Relaxed surfaces of Ba3AlBi3 (Cmce)

Miller indices refer to the conventional cell with roughly a = 21.4 Å, b = 7.3 Å, c = 14.3 Å. A slab's termination, or an adsorbate's site, needn't be the most stable one. Unless it was free, the lattice is the bulk crystal's, which may come from another functional.

A (001) slab (4 Al, 12 Ba and 12 Bi atoms), relaxed in r2SCAN+rVV10:
28
Lattice="7.3114 0 0 3.6557 10.7611 0 0 0 27.1644" pbc="T T F"
Ba 5.099 0 7.884
Bi 5.8 3.428 8.246
Bi 9.455 7.333 8.246
Ba 2.182 3.809 8.274
Ba 5.838 6.952 8.274
Bi 1.514 0 8.429
Al 7.307 1.814 9.969
Al 3.651 8.947 9.969
Bi 5.788 0 11.489
Bi 1.498 3.441 11.73
Bi 5.154 7.32 11.73
Ba 5.123 3.732 11.85
Ba 8.779 7.029 11.85
Ba 2.27 0 12.065
Ba 5.926 0 15.099
Ba 1.467 3.732 15.314
Ba 5.123 7.029 15.314
Bi 5.154 3.441 15.435
Bi 8.81 7.32 15.435
Bi 2.133 0 15.675
Al 3.651 1.814 17.195
Al 7.307 8.947 17.195
Bi 5.17 0 18.736
Bi 2.144 3.428 18.919
Ba 5.838 3.809 18.89
Ba 9.493 6.952 18.89
Bi 5.8 7.333 18.919
Ba 1.443 0 19.28

A (100) slab (4 Al, 12 Ba and 12 Bi atoms), relaxed in r2SCAN+rVV10:
28
Lattice="7.3114 0 0 0 14.3517 0 0 0 23.2901" pbc="T T F"
Ba 1.485 1.92 8.007
Ba 5.141 5.255 8.007
Ba 2.171 9.096 8.007
Ba 5.827 12.431 8.007
Bi 5.179 1.67 8.164
Bi 1.524 5.506 8.164
Bi 5.788 8.846 8.164
Bi 2.132 12.682 8.164
Al 3.656 0 9.799
Al 0 7.176 9.799
Bi 2.152 1.544 11.645
Ba 5.923 2.053 11.645
Ba 2.267 5.123 11.645
Bi 5.807 5.631 11.645
Bi 1.504 8.72 11.645
Ba 5.044 9.229 11.645
Ba 1.388 12.299 11.645
Bi 5.16 12.807 11.645
Al 3.656 0 13.491
Al 0 7.176 13.491
Bi 5.179 1.67 15.127
Bi 1.524 5.506 15.127
Bi 5.788 8.846 15.127
Bi 2.132 12.682 15.127
Ba 1.485 1.92 15.283
Ba 5.141 5.255 15.283
Ba 2.171 9.096 15.283
Ba 5.827 12.431 15.283

A (203) slab (12 Al, 36 Ba and 36 Bi atoms), relaxed in r2SCAN+rVV10 with the first 56 atoms held:
84
Lattice="7.3114 0 0 3.6557 35.3297 0 0 0 33.1427" pbc="T T F"
Ba 5.097 7.161 12.271
Bi 1.489 7.396 12.489
Al 7.311 20.899 12.545
Bi 8.826 34.722 12.475
Ba 5.038 34.479 13.021
Bi 5.822 26.434 13.099
Ba 9.526 26.753 13.128
Ba 5.097 18.41 13.457
Bi 8.801 18.729 13.486
Ba 2.274 10.684 13.565
Al 7.311 24.264 14.041
Bi 2.166 2.438 14.097
Bi 5.797 10.441 14.111
Ba 5.87 2.673 14.314
Ba 5.87 29.742 14.457
Al 7.311 8.151 14.731
Bi 5.797 21.973 14.66
Bi 9.478 29.977 14.675
Ba 2.274 21.731 15.207
Bi 1.489 13.686 15.285
Ba 5.097 14.005 15.314
Ba 2.215 5.662 15.643
Bi 5.822 5.981 15.672
Ba 8.693 33.265 15.75
Al 7.311 11.515 16.226
Bi 8.801 25.019 16.282
Bi 5.17 33.023 16.296
Ba 5.097 25.254 16.5
Ba 8.752 16.994 16.643
Bi 1.515 9.225 16.846
Bi 5.145 17.229 16.86
Al 3.656 30.733 16.916
Ba 5.038 8.982 17.392
Bi 5.822 0.938 17.471
Ba 2.215 1.257 17.5
Ba 8.752 28.243 17.829
Ba 5.929 20.517 17.936
Bi 5.145 28.562 17.857
Al 3.656 34.097 18.412
Bi 5.822 12.271 18.468
Bi 2.141 20.274 18.482
Ba 2.215 12.506 18.686
Ba 5.87 4.246 18.828
Bi 2.166 4.481 19.046
Bi 9.452 31.807 19.032
Al 3.656 17.984 19.102
Ba 5.929 31.564 19.578
Bi 5.145 23.519 19.657
Ba 8.752 23.838 19.685
Ba 5.87 15.495 20.014
Bi 2.166 15.814 20.043
Ba 1.382 7.769 20.122
Al 3.656 21.349 20.598
Bi 5.17 7.526 20.668
Bi 5.145 34.852 20.654
Ba 8.752 35.087 20.871
Ba 5.123 32.75 8.105
Bi 8.804 32.893 8.163
Ba 5.82 0.884 9.163
Bi 2.098 0.689 9.685
Ba 2.183 19.992 10.297
Bi 5.807 20.083 10.349
Al 7.298 33.723 10.358
Bi 5.146 3.871 10.922
Ba 1.459 4.173 11.076
Ba 9.451 31.332 11.34
Bi 5.785 31.491 11.259
Ba 5.163 23.426 11.364
Al 3.653 1.677 11.835
Bi 8.866 23.231 11.885
Al 3.653 5.241 21.307
Bi 5.21 19.017 21.257
Ba 5.795 10.916 21.803
Ba 8.819 18.822 21.779
Bi 2.129 10.757 21.884
Ba 1.459 2.745 22.067
Bi 5.146 3.047 22.221
Al 3.642 8.525 22.784
Bi 9.463 22.165 22.794
Ba 5.839 22.256 22.846
Bi 2.098 6.229 23.458
Ba 5.82 6.034 23.98
Bi 5.148 9.355 24.979
Ba 1.467 9.498 25.038
